Relaxed point defects in Ga4SnAs2Te (I-42m)

Each is one defect in a periodic cell, named by the atoms that it adds and removes. Nearby atoms may have rearranged, and its site needn't be the most stable one. Unless it was free, the lattice is the bulk crystal's, which may come from another functional.

One interstitial As atom (As13Ga24Sn6Te6, charge +3), loosely relaxed in r2SCAN+rVV10:
49
Lattice="2.9449 -8.8346 -5.965 2.9449 8.8346 -5.965 8.8346 -2.9449 5.965" pbc="T T T"
As 5.929 -2.858 -8.956
As 5.879 2.904 -8.938
Ga 4.426 -4.281 -7.626
Ga 7.458 -1.498 -7.56
Ga 4.35 1.473 -7.601
Te 5.855 -5.915 -6.001
Te 5.919 0.035 -5.958
Te 11.784 -0.045 -5.974
Sn 3.012 3.012 -5.986
Sn 8.821 -2.944 -5.934
Ga 7.359 -4.374 -4.387
Ga 13.324 -4.315 -4.351
Ga 4.406 -1.553 -4.411
Ga 4.352 -7.448 -4.337
Ga 10.245 -1.535 -4.337
Ga 7.43 1.572 -4.327
Ga 4.372 4.452 -4.314
Ga 10.014 -7.258 -4.189
As 5.91 -8.839 -2.998
As 5.826 -3.012 -3.034
As 11.764 -2.951 -2.998
As 8.846 0.025 -2.957
As 5.901 3.007 -3.003
As 8.854 5.859 -2.983
As 3.141 -0.085 -2.865
As 8.671 -5.788 -2.842
Ga 10.365 -10.384 -1.66
Ga 7.237 -1.502 -1.724
Ga 10.496 1.536 -1.74
Ga 4.448 -4.518 -1.605
Ga 10.39 -4.461 -1.62
Ga 1.459 -1.421 -1.6
Ga 4.575 1.509 -1.59
Ga 7.279 4.519 -1.626
Ga 7.258 -7.378 -1.55
Sn 5.913 -5.872 0
Sn 11.761 -5.92 -0.018
Te 2.968 -2.946 0.005
Te 8.895 -2.882 0.048
Sn 0.022 0.011 -0.042
Sn 5.904 -0.041 0.018
Te 8.81 2.927 0.033
As 8.875 0.05 0.228
Ga 10.398 -7.384 1.58
Ga 7.318 -4.454 1.605
Ga 4.476 -1.464 1.664
Ga 10.652 -1.507 1.768
As 8.95 -5.823 2.871
As 8.874 0.043 2.913

One interstitial As atom (As13Ga24Sn6Te6, charge -1), relaxed in r2SCAN+rVV10:
49
Lattice="2.9449 -8.8346 -5.965 2.9449 8.8346 -5.965 8.8346 -2.9449 5.965" pbc="T T T"
As 5.854 -3.034 -9.125
Ga 7.36 -1.494 -7.935
Ga 4.251 1.36 -7.765
Ga 4.371 -4.299 -7.605
As 6.402 0.584 -7.153
Te 5.844 -5.838 -5.963
Sn 8.651 -2.753 -6.025
Te 5.878 5.865 -5.972
Sn 14.66 -2.938 -5.928
Sn 8.667 2.726 -5.931
Sn 3.116 2.757 -5.92
Te 6.316 -0.497 -4.869
Ga 4.361 -7.419 -4.374
Ga 13.217 -4.394 -4.385
Ga 10.145 -1.414 -4.423
Ga 4.451 4.261 -4.364
Ga 7.346 -4.266 -4.338
Ga 4.13 -1.569 -4.095
Ga 7.515 1.593 -3.903
As 6.023 -8.901 -3.217
As 2.844 -5.865 -3.105
As 11.596 -2.992 -3.145
As 8.747 -5.855 -2.993
As 8.858 5.85 -2.996
As 2.814 0.075 -2.852
As 5.78 -3.039 -2.818
As 5.906 3.061 -2.783
As 9.036 0.029 -2.748
Ga 7.224 -7.367 -1.673
Ga 10.284 -4.441 -1.654
Ga 10.36 -10.363 -1.633
Ga 4.359 -4.631 -1.557
Ga 7.357 -1.444 -1.591
Ga 4.438 1.461 -1.556
Ga 1.337 -1.421 -1.548
Ga 7.314 4.617 -1.458
Ga 10.609 1.391 -1.45
Te 8.831 -8.801 -0.054
Sn 11.805 -5.761 -0.068
Sn 5.943 0.021 -0.063
Te 8.843 2.907 -0.038
Te 8.797 -2.98 0.063
Ga 10.386 -7.221 1.502
Ga 4.617 -1.484 1.496
Ga 7.228 -4.605 1.575
Ga 10.308 -1.371 1.642
Ga 7.25 1.46 1.624
As 8.862 -5.902 2.971
As 8.793 0.063 2.994

One interstitial As atom (As13Ga24Sn6Te6, charge -3), relaxed in r2SCAN+rVV10:
49
Lattice="2.9449 -8.8346 -5.965 2.9449 8.8346 -5.965 8.8346 -2.9449 5.965" pbc="T T T"
As 5.822 3.035 -8.88
As 6.31 -2.824 -8.441
Ga 4.204 -4.534 -7.682
Ga 7.814 -1.257 -7.423
Ga 4.289 1.8 -7.269
Te 5.877 -5.936 -6.002
Sn 3.023 -3.052 -5.962
Sn 8.973 -2.958 -5.905
Te 5.879 0.026 -5.936
Te 11.746 0.042 -5.94
Sn 8.783 2.985 -5.896
Sn 14.591 -3.115 -5.845
Ga 4.244 -7.367 -4.365
Ga 7.373 -4.326 -4.406
Ga 4.335 -1.568 -4.333
Ga 10.429 -1.629 -4.284
Ga 7.397 1.477 -4.321
Ga 4.235 4.602 -4.286
As 12.403 -6.473 -3.933
Ga 13.643 -4.387 -3.84
As 5.671 2.869 -3.189
As 8.817 -5.858 -3.058
As 8.835 -0.135 -3.059
As 8.531 5.951 -3.085
As 5.975 -8.58 -3.013
As 5.892 -2.939 -2.96
As 2.874 -0.041 -3
As 11.688 2.952 -3.046
As 12.006 -2.768 -2.799
Ga 10.931 -4.918 -2.167
Ga 6.956 4.444 -1.896
Ga 4.447 1.366 -1.667
Ga 10.2 1.421 -1.741
Ga 7.356 -7.114 -1.567
Ga 4.45 -4.428 -1.581
Ga 1.311 -1.428 -1.629
Ga 7.412 -1.531 -1.548
Ga 10.033 -10.714 -1.438
Te 8.901 3.351 -0.71
Sn 6.049 0.1 -0.111
Te 8.931 -3.127 -0.02
Te 2.928 -2.842 -0.002
Sn 11.482 0.261 0.207
Ga 4.494 -1.154 1.523
Ga 10.341 -7.225 1.634
Ga 7.21 -4.349 1.642
Ga 10.15 -1.466 1.687
Ga 7.345 1.247 1.804
As 8.553 -0.455 3.265

One interstitial As atom (As13Ga24Sn6Te6, charge +2, atomic moments summing to 0.6 μB), relaxed in r2SCAN+rVV10:
49
Lattice="2.9449 -8.8346 -5.965 2.9449 8.8346 -5.965 8.8346 -2.9449 5.965" pbc="T T T"
As 5.911 -2.952 -8.913
As 5.882 2.923 -8.934
Ga 7.449 -1.531 -7.572
Ga 4.33 1.482 -7.62
Ga 4.407 -4.329 -7.51
Sn 8.827 -2.987 -5.971
Sn 2.943 -2.913 -5.958
Te 5.902 0.02 -5.994
Sn 2.976 2.992 -5.997
Te 5.874 -5.933 -5.95
Te 11.786 0.002 -5.947
Sn 2.952 8.786 -5.93
Ga 7.389 -4.383 -4.37
Ga 10.272 -1.565 -4.413
Ga 4.379 -1.497 -4.374
Ga 7.426 1.566 -4.411
Ga 4.347 -7.46 -4.309
Ga 13.332 -4.401 -4.302
Ga 4.368 4.427 -4.345
Ga 10.155 -7.391 -4.133
As 5.835 -2.986 -3.053
As 8.854 0.009 -3.095
As 5.918 -8.843 -2.974
As 11.761 -2.969 -3.017
As 5.902 2.97 -3.044
As 8.745 -5.834 -2.894
As 3.073 -0.005 -2.9
Ga 7.251 -1.449 -1.763
Ga 10.476 1.488 -1.811
Ga 7.281 4.482 -1.667
Ga 7.278 -7.338 -1.564
Ga 4.461 -4.482 -1.618
Ga 10.374 -4.455 -1.615
Ga 1.467 -1.388 -1.586
Ga 4.557 1.499 -1.602
Ga 10.369 -10.381 -1.518
Sn 5.927 -5.831 -0.011
Te 2.98 -2.93 0.017
Te 8.882 -2.858 0.029
Sn 5.903 -0.018 0.013
As 8.839 0.1 0.023
Te 8.812 2.91 0.008
Ga 10.413 -7.33 1.598
Ga 7.326 -4.42 1.613
Ga 4.506 -1.455 1.68
Ga 10.495 -1.39 1.792
As 8.948 -5.794 2.893
As 5.939 -2.949 3.026
As 8.852 0.013 3.117

One interstitial As atom (As13Ga24Sn6Te6, charge -2, atomic moments summing to 0.5 μB), loosely relaxed in r2SCAN+rVV10:
49
Lattice="2.9449 -8.8346 -5.965 2.9449 8.8346 -5.965 8.8346 -2.9449 5.965" pbc="T T T"
As 5.847 3.017 -8.882
As 6.206 -2.861 -8.538
Ga 4.351 -4.469 -7.682
Ga 7.704 -1.359 -7.348
Ga 4.298 1.812 -7.288
Te 5.879 -5.956 -5.953
Sn 3.053 -3.031 -6.017
Te 5.861 0.042 -5.926
Te 11.768 0.022 -5.934
Sn 8.774 2.974 -5.872
Sn 14.626 -3.09 -5.839
Sn 8.95 -2.997 -5.844
Ga 7.347 -4.355 -4.351
Ga 4.274 -7.41 -4.309
Ga 10.41 -1.596 -4.299
Ga 4.317 -1.541 -4.339
Ga 7.369 1.492 -4.306
Ga 4.258 4.552 -4.305
Ga 13.55 -4.31 -3.844
As 8.805 -0.124 -3.067
As 5.682 2.868 -3.117
As 8.737 -5.89 -2.98
As 5.866 -2.933 -2.953
As 2.851 -0.031 -2.992
As 8.627 5.923 -3.039
As 5.934 -8.699 -2.95
As 11.938 -2.738 -2.779
Ga 10.835 -4.867 -2.151
Ga 10.273 1.386 -1.816
Ga 6.983 4.443 -1.819
Ga 4.457 -4.442 -1.565
Ga 1.318 -1.45 -1.616
Ga 4.418 1.346 -1.636
Ga 10.159 -10.611 -1.466
Ga 7.293 -7.209 -1.512
Ga 7.402 -1.536 -1.546
Te 9.109 3.442 -0.785
Sn 6.008 0.052 -0.086
Te 8.922 -3.1 -0.013
Te 2.934 -2.862 0.024
Sn 11.491 0.261 0.18
Ga 10.41 -7.259 1.581
Ga 7.257 -4.39 1.638
Ga 4.497 -1.223 1.58
Ga 10.177 -1.442 1.663
As 9.349 2.452 1.711
Ga 7.234 1.323 1.78
As 8.824 -5.91 2.877
As 8.617 -0.285 3.188

One interstitial Sn atom (As12Ga24Sn7Te6, charge +2), relaxed in r2SCAN+rVV10:
49
Lattice="2.9449 -8.8346 -5.965 2.9449 8.8346 -5.965 8.8346 -2.9449 5.965" pbc="T T T"
As 5.88 2.905 -8.955
As 5.917 -2.89 -8.94
Ga 4.416 -4.321 -7.598
Ga 7.434 -1.496 -7.555
Ga 4.367 1.488 -7.601
Te 5.875 -5.91 -5.995
Te 11.785 -0.016 -5.966
Sn 3.061 2.99 -5.963
Sn 8.816 -2.921 -5.938
Te 5.899 0.02 -5.945
Sn 8.838 2.938 -5.946
Te 5.918 5.881 -5.941
Ga 7.379 -4.379 -4.392
Ga 4.373 -1.564 -4.407
Ga 4.367 -7.437 -4.344
Ga 13.342 -4.309 -4.328
Ga 10.254 -1.533 -4.333
Ga 7.412 1.564 -4.315
Ga 4.39 4.435 -4.294
Ga 10.079 -7.285 -4.201
As 5.787 -3.065 -3.066
As 5.897 -8.83 -2.978
As 11.772 -2.943 -2.983
As 8.842 0.02 -2.969
As 5.916 3.007 -2.968
As 8.699 -5.803 -2.883
As 3.129 -0.08 -2.889
Ga 7.131 -1.543 -1.738
Ga 10.573 1.585 -1.733
Ga 10.392 -10.355 -1.619
Ga 7.27 -7.346 -1.559
Ga 4.433 -4.54 -1.595
Ga 10.38 -4.483 -1.635
Ga 1.489 -1.403 -1.578
Ga 4.549 1.5 -1.604
Ga 7.302 4.552 -1.607
Sn 11.777 -5.911 -0.044
Te 8.858 -2.998 0.018
Sn 0.029 0.009 -0.019
Sn 5.838 -0.011 0.023
Sn 8.865 0.013 0.025
Te 8.836 3.037 0.019
Ga 10.412 -7.348 1.57
Ga 7.287 -4.466 1.624
Ga 4.465 -1.444 1.671
Ga 10.594 -1.519 1.758
As 8.982 -5.776 2.865
As 5.922 -2.931 2.996
As 8.88 0.029 2.981

One interstitial Sn atom (As12Ga24Sn7Te6, charge -2), loosely relaxed in r2SCAN+rVV10:
49
Lattice="2.9449 -8.8346 -5.965 2.9449 8.8346 -5.965 8.8346 -2.9449 5.965" pbc="T T T"
As 5.929 2.918 -8.874
As 6.166 -2.852 -8.686
Ga 4.452 -4.402 -7.64
Ga 7.741 -1.541 -7.373
Ga 4.387 1.693 -7.269
Sn 3.037 -2.959 -6.064
Te 5.953 -0.072 -5.954
Te 5.868 -5.927 -5.9
Sn 9.026 -3.126 -5.852
Te 11.807 -0.007 -5.9
Sn 14.603 -3.138 -5.811
Sn 8.81 2.941 -5.849
Ga 4.278 4.521 -4.384
Ga 4.303 -7.491 -4.311
Ga 7.399 -4.38 -4.292
Ga 10.417 -1.657 -4.313
Ga 4.355 -1.557 -4.336
Ga 7.373 1.457 -4.324
Ga 13.332 -4.369 -3.894
As 5.694 2.855 -3.179
As 8.803 -0.183 -3.137
As 2.888 -0.06 -2.967
As 5.944 -8.771 -2.93
As 8.789 -5.87 -2.888
As 5.884 -2.945 -2.947
As 11.84 -2.796 -2.703
Ga 10.443 1.207 -1.983
Ga 7.026 4.445 -1.908
Ga 4.395 1.431 -1.653
Ga 4.511 -4.488 -1.566
Ga 10.349 -4.435 -1.556
Ga 1.355 -1.492 -1.571
Ga 7.321 -1.423 -1.588
Ga 10.256 -10.547 -1.471
Ga 7.31 -7.258 -1.501
Te 9.277 3.438 -1.297
Sn 5.923 0.125 -0.085
Te 2.987 -2.918 0.012
Te 8.759 -2.989 0.06
Sn 11.537 0.174 0.134
Sn 9.501 2.232 1.171
Ga 10.587 -7.364 1.547
Ga 4.478 -1.211 1.525
Ga 10.253 -1.452 1.711
Ga 7.217 1.374 1.747
Ga 7.243 -4.506 1.787
As 9.035 -6.001 2.832
As 5.723 -2.799 2.887
As 8.702 -0.167 3.166

One interstitial Sn atom (As12Ga24Sn7Te6, charge -4), loosely relaxed in r2SCAN+rVV10:
49
Lattice="2.9449 -8.8346 -5.965 2.9449 8.8346 -5.965 8.8346 -2.9449 5.965" pbc="T T T"
As 5.859 -2.876 -8.873
As 5.647 2.897 -8.916
Ga 4.271 -4.258 -7.481
Ga 7.375 -1.412 -7.523
Ga 4.148 1.491 -7.489
Te 5.799 -5.926 -6.072
Sn 2.965 -8.78 -5.955
Te 5.91 0.192 -5.87
Sn 8.771 -2.823 -5.848
Te 5.966 5.945 -5.78
Ga 4.1 -1.34 -4.513
Ga 7.262 -4.439 -4.439
Ga 13.31 -4.311 -4.355
Ga 7.629 1.901 -4.367
Ga 4.279 -7.323 -4.303
Ga 10.185 -1.345 -4.233
Ga 4.378 4.4 -4.25
As 8.718 -6.208 -3.496
As 5.409 -3.146 -3.383
As 5.803 -8.757 -2.991
As 11.68 -2.951 -3.013
As 9.043 0.448 -2.933
As 6.034 3.11 -2.862
As 3.285 0.159 -2.697
Ga 9.95 -4.591 -2.054
Ga 7.271 -7.201 -1.755
Ga 4.283 -4.534 -1.684
Ga 10.485 -10.188 -1.597
Ga 1.645 -1.283 -1.488
Ga 10.612 1.733 -1.483
Ga 7.411 4.692 -1.493
Ga 8.117 -3.169 -1.275
Ga 5.088 1.281 -1.338
Sn 5.967 -1.684 -1.228
Sn 8.495 -0.413 -0.349
Sn 11.51 -5.684 -0.197
Sn 6.099 -5.55 -0.138
Te 8.768 -8.732 -0.014
Sn 11.675 0.047 0.15
Te 8.798 3.009 0.051
Ga 6.235 0.75 0.795
Te 9.53 -3.175 0.999
Ga 4.714 -1.112 1.539
Ga 10.351 -7.196 1.593
Ga 7.355 -4.359 1.848
Ga 10.567 -1.092 2.243
As 5.928 -2.73 3.036
As 8.712 0.3 2.975
As 9.047 -5.736 3.116

One interstitial Sn atom (As12Ga24Sn7Te6, charge -1, atomic moments summing to 0.6 μB), loosely relaxed in r2SCAN+rVV10:
49
Lattice="2.9449 -8.8346 -5.965 2.9449 8.8346 -5.965 8.8346 -2.9449 5.965" pbc="T T T"
As 5.904 2.922 -8.858
As 6.186 -2.941 -8.652
Ga 4.461 -4.415 -7.558
Ga 4.31 1.663 -7.371
Ga 7.655 -1.488 -7.33
Sn 3.029 -2.964 -6.02
Te 5.878 -5.953 -5.872
Te 5.882 -0.011 -5.925
Te 11.795 -0.008 -5.888
Sn 8.828 2.945 -5.864
Sn 8.98 -3.075 -5.848
Sn 14.626 -3.112 -5.836
Ga 4.315 4.468 -4.384
Ga 4.287 -7.488 -4.288
Ga 7.418 -4.407 -4.292
Ga 10.427 -1.673 -4.304
Ga 4.354 -1.561 -4.313
Ga 7.404 1.463 -4.33
Ga 13.471 -4.444 -3.935
As 5.74 2.875 -3.151
As 8.814 -0.191 -3.108
As 2.915 -0.045 -2.951
As 5.902 -8.777 -2.915
As 8.826 -5.908 -2.901
As 5.895 -2.968 -2.947
As 11.872 -2.911 -2.765
Ga 10.397 1.269 -1.968
Ga 7.007 4.559 -1.934
Ga 4.501 -4.487 -1.555
Ga 1.368 -1.476 -1.58
Ga 7.313 -1.446 -1.582
Ga 4.422 1.449 -1.644
Ga 10.246 -10.521 -1.465
Ga 7.31 -7.27 -1.517
Ga 10.356 -4.473 -1.547
Te 9.251 3.53 -1.351
Sn 5.917 0.106 -0.083
Te 8.788 -2.986 0.049
Te 2.968 -2.918 0.011
Sn 11.528 0.177 0.124
Sn 9.46 2.256 1.058
Ga 4.421 -1.189 1.513
Ga 10.56 -7.371 1.565
Ga 10.275 -1.46 1.718
Ga 7.249 -4.489 1.767
Ga 7.239 1.291 1.765
As 9.027 -5.985 2.841
As 5.736 -2.742 2.848
As 8.754 -0.16 3.195

One interstitial Sn atom (As12Ga24Sn7Te6, charge -3, atomic moments summing to 0.6 μB), loosely relaxed in r2SCAN+rVV10:
49
Lattice="2.9449 -8.8346 -5.965 2.9449 8.8346 -5.965 8.8346 -2.9449 5.965" pbc="T T T"
Sn 5.876 0.016 -11.862
As 5.892 -2.937 -8.893
As 8.657 0.073 -8.859
As 5.742 3.007 -8.895
Ga 7.326 -1.475 -7.493
Ga 4.191 1.539 -7.545
Ga 4.286 -4.124 -7.401
Te 5.731 -5.933 -6.112
Sn 8.743 -2.926 -5.897
Te 5.875 0.174 -5.93
Sn 2.877 2.951 -5.792
Ga 4.096 -1.385 -4.568
Ga 7.207 -4.485 -4.485
Ga 7.656 1.873 -4.513
Ga 10.278 -1.471 -4.393
Ga 4.256 -7.293 -4.3
Ga 13.302 -4.383 -4.326
Ga 4.457 4.369 -4.294
Ga 2.011 1.726 -3.587
As 8.627 -6.207 -3.458
As 5.6 -2.943 -3.405
As 9.056 0.293 -3.159
As 11.713 -2.958 -3.012
As 6.045 2.974 -2.945
As 3.32 -0.071 -2.641
Ga 9.839 -4.484 -2.037
Sn 6.939 -0.966 -2.006
Ga 7.232 -7.212 -1.717
Ga 4.425 -4.335 -1.732
Ga 7.309 4.598 -1.564
Ga 10.386 -10.313 -1.547
Ga 1.531 -1.354 -1.476
Ga 10.474 1.545 -1.494
Ga 5.182 1.097 -1.448
Ga 7.819 -3.311 -1.22
Sn 11.382 -5.612 -0.21
Sn 6.173 -5.447 -0.173
Te 8.801 -8.733 -0.054
Te 8.784 2.982 0.011
Te 3.078 -2.824 0.152
Sn 8.359 0.001 0.604
Ga 5.854 0.772 0.866
Te 9.319 -2.893 0.956
Ga 10.353 -7.183 1.596
Ga 4.527 -1.087 1.673
Ga 7.378 -4.343 1.91
As 8.951 -5.842 3.136
As 5.836 -2.779 3.051
As 8.964 0.072 3.206

One interstitial Ga atom (As12Ga25Sn6Te6, charge +3), relaxed in r2SCAN+rVV10:
49
Lattice="2.9449 -8.8346 -5.965 2.9449 8.8346 -5.965 8.8346 -2.9449 5.965" pbc="T T T"
As 5.951 -2.993 -8.929
Ga 4.427 1.493 -7.738
Ga 4.394 -4.397 -7.464
Ga 7.415 -1.364 -7.523
Sn 8.746 -2.922 -5.955
Te 11.765 0.01 -5.964
Sn 2.972 2.858 -5.971
Te 5.895 5.879 -5.955
Te 5.921 -5.924 -5.927
Sn 2.944 -2.919 -5.944
Te 5.825 0.086 -5.934
Ga 13.303 -4.285 -4.401
Ga 10.232 -1.517 -4.393
Ga 4.481 4.292 -4.356
Ga 4.347 -7.398 -4.323
Ga 7.427 -4.391 -4.321
Ga 4.411 -1.582 -4.329
Ga 7.476 1.529 -4.324
As 5.893 -8.784 -2.995
As 8.863 -5.887 -2.963
As 2.967 -5.828 -2.994
As 5.925 -2.971 -2.964
As 11.737 -2.935 -3.004
As 3.008 -0.078 -2.951
As 8.842 -0.047 -2.973
As 5.921 2.895 -2.959
Ga 7.152 4.659 -1.773
Ga 10.308 1.451 -1.663
Ga 10.26 -10.416 -1.557
Ga 7.316 -7.282 -1.61
Ga 4.503 -4.463 -1.577
Ga 10.381 -4.483 -1.609
Ga 1.444 -1.458 -1.614
Ga 7.33 -1.455 -1.601
Ga 4.477 1.399 -1.588
Te 8.686 3.051 -0.114
Sn 5.901 -5.899 0.002
Te 8.836 -2.996 0
Sn 5.889 -0.053 -0.032
Sn 0.076 0.028 -0.05
Ga 10.303 1.501 1.463
Ga 10.351 -7.304 1.603
Ga 7.299 -4.51 1.628
Ga 10.414 -1.596 1.625
Ga 4.436 -1.382 1.604
Ga 7.22 1.396 1.597
As 5.878 -2.918 2.915
As 8.854 -5.893 2.994
As 8.91 -0.057 2.982

One interstitial Ga atom (As12Ga25Sn6Te6, charge +2, atomic moments summing to 0.6 μB), relaxed in r2SCAN+rVV10:
49
Lattice="2.9449 -8.8346 -5.965 2.9449 8.8346 -5.965 8.8346 -2.9449 5.965" pbc="T T T"
As 5.944 -2.958 -8.913
Ga 4.439 1.482 -7.701
Ga 4.385 -4.394 -7.47
Ga 7.459 -1.408 -7.541
Sn 8.788 -2.93 -5.959
Te 5.856 0.033 -5.962
Te 11.772 0.005 -5.96
Sn 2.987 2.854 -6.015
Sn 8.839 2.939 -5.96
Te 5.925 -5.918 -5.938
Sn 2.941 -2.928 -5.948
Ga 13.313 -4.294 -4.361
Ga 10.247 -1.516 -4.378
Ga 4.444 4.323 -4.377
Ga 4.363 -7.401 -4.335
Ga 7.429 -4.376 -4.331
Ga 4.397 -1.57 -4.337
Ga 7.442 1.518 -4.345
As 5.911 -8.784 -2.992
As 8.855 -5.875 -2.961
As 2.969 -5.848 -2.998
As 5.919 -2.96 -2.972
As 11.755 -2.935 -2.998
As 2.989 -0.061 -2.963
As 8.835 -0.027 -2.99
As 5.89 2.897 -2.993
Ga 7.16 4.596 -1.757
Ga 10.269 -10.437 -1.559
Ga 7.324 -7.28 -1.602
Ga 4.498 -4.466 -1.591
Ga 10.386 -4.473 -1.608
Ga 1.428 -1.441 -1.612
Ga 7.329 -1.439 -1.61
Ga 4.477 1.399 -1.605
Ga 10.321 1.437 -1.648
Te 8.709 3.06 -0.082
Te 8.83 -2.984 -0.003
Te 2.957 -2.942 0
Sn 0.054 0.013 -0.017
Sn 5.896 -0.031 -0.03
Ga 10.308 1.472 1.471
Ga 10.349 -7.302 1.613
Ga 7.296 -4.495 1.625
Ga 10.391 -1.552 1.622
Ga 4.452 -1.383 1.601
Ga 7.234 1.402 1.621
As 5.862 -2.935 2.929
As 8.839 -5.885 2.992
As 8.85 -0.067 3.02

Ga in place of one Te atom (As12Ga25Sn6Te5, charge +1), relaxed in r2SCAN+rVV10:
48
Lattice="2.9449 -8.8346 -5.965 2.9449 8.8346 -5.965 8.8346 -2.9449 5.965" pbc="T T T"
As 5.874 -2.975 -9.067
Ga 7.233 -1.378 -7.742
Ga 4.495 1.351 -7.75
Ga 4.397 -4.323 -7.597
Sn 8.69 -2.795 -6.004
Sn 3.142 -2.735 -5.993
Ga 5.829 -0.038 -6.032
Sn 3.011 2.727 -5.988
Te 5.84 5.835 -5.978
Te 5.906 -5.822 -5.939
Sn 8.627 2.728 -5.947
Ga 4.374 -7.399 -4.418
Ga 13.25 -4.398 -4.443
Ga 10.263 -1.454 -4.446
Ga 4.342 4.262 -4.394
Ga 7.442 -4.297 -4.296
Ga 4.59 -1.319 -4.215
Ga 7.189 1.278 -4.241
As 5.89 -8.826 -3.056
As 2.942 -5.879 -3.068
As 11.729 -2.942 -3.104
As 8.823 -0.09 -2.961
As 11.77 2.898 -3.019
As 8.774 5.869 -2.982
As 8.842 -5.861 -2.948
As 5.884 -2.972 -2.894
As 2.924 -0.028 -2.923
As 5.82 2.902 -2.946
Ga 10.417 1.311 -1.669
Ga 10.374 -10.374 -1.648
Ga 7.273 -7.311 -1.628
Ga 4.422 -4.539 -1.596
Ga 10.379 -4.414 -1.612
Ga 1.361 -1.461 -1.601
Ga 7.211 4.495 -1.634
Ga 7.322 -1.474 -1.525
Ga 4.415 1.414 -1.536
Te 8.801 2.889 -0.073
Te 8.914 -8.756 -0.049
Sn 5.886 -0.005 0.014
Te 8.748 -3.065 0.089
Ga 10.474 -7.18 1.555
Ga 4.448 -1.457 1.569
Ga 10.335 -1.493 1.644
Ga 7.283 1.41 1.644
Ga 7.136 -4.624 1.664
As 8.859 0.019 2.984
Sn 8.818 -2.946 5.947

Ga in place of one Te atom (As12Ga25Sn6Te5, charge +3), relaxed in r2SCAN+rVV10:
48
Lattice="2.9449 -8.8346 -5.965 2.9449 8.8346 -5.965 8.8346 -2.9449 5.965" pbc="T T T"
As 5.848 -2.979 -9.055
Ga 7.366 -1.496 -7.759
Ga 4.357 1.542 -7.785
Ga 4.395 -4.394 -7.624
Ga 5.33 -0.483 -6.367
Sn 3.061 -2.807 -6.083
Te 5.924 -5.838 -5.965
Sn 8.727 -2.814 -5.95
Sn 8.733 2.785 -5.995
Te 5.855 5.843 -5.963
Sn 3 2.779 -5.919
Ga 10.271 -1.389 -4.452
Ga 4.394 -7.391 -4.421
Ga 13.293 -4.368 -4.442
Ga 4.388 4.287 -4.356
Ga 7.432 -4.336 -4.306
Ga 4.326 -1.585 -4.107
Ga 7.479 1.564 -4.119
As 2.982 -5.862 -3.062
As 11.731 -2.919 -3.133
As 5.887 -8.801 -3.028
As 8.868 -5.867 -2.993
As 11.777 2.926 -2.98
As 8.786 5.88 -2.975
As 5.889 -3.003 -2.897
As 8.838 -0.079 -2.908
As 2.919 0.01 -2.924
As 5.855 2.935 -2.894
Ga 10.377 -10.373 -1.668
Ga 7.342 -7.301 -1.653
Ga 10.352 -4.378 -1.669
Ga 4.419 -4.527 -1.552
Ga 1.385 -1.46 -1.585
Ga 10.414 1.34 -1.627
Ga 7.266 4.511 -1.595
Ga 7.29 -1.464 -1.518
Ga 4.459 1.398 -1.539
Te 8.934 -8.753 -0.053
Te 8.766 -3.049 0.039
Sn 5.876 -0.012 0.046
Te 8.833 2.922 -0.039
Ga 10.43 -7.207 1.624
Ga 4.445 -1.457 1.6
Ga 10.293 -1.495 1.627
Ga 7.314 1.421 1.61
Ga 7.181 -4.587 1.664
As 8.844 0.004 2.957
Sn 8.837 -2.911 5.938
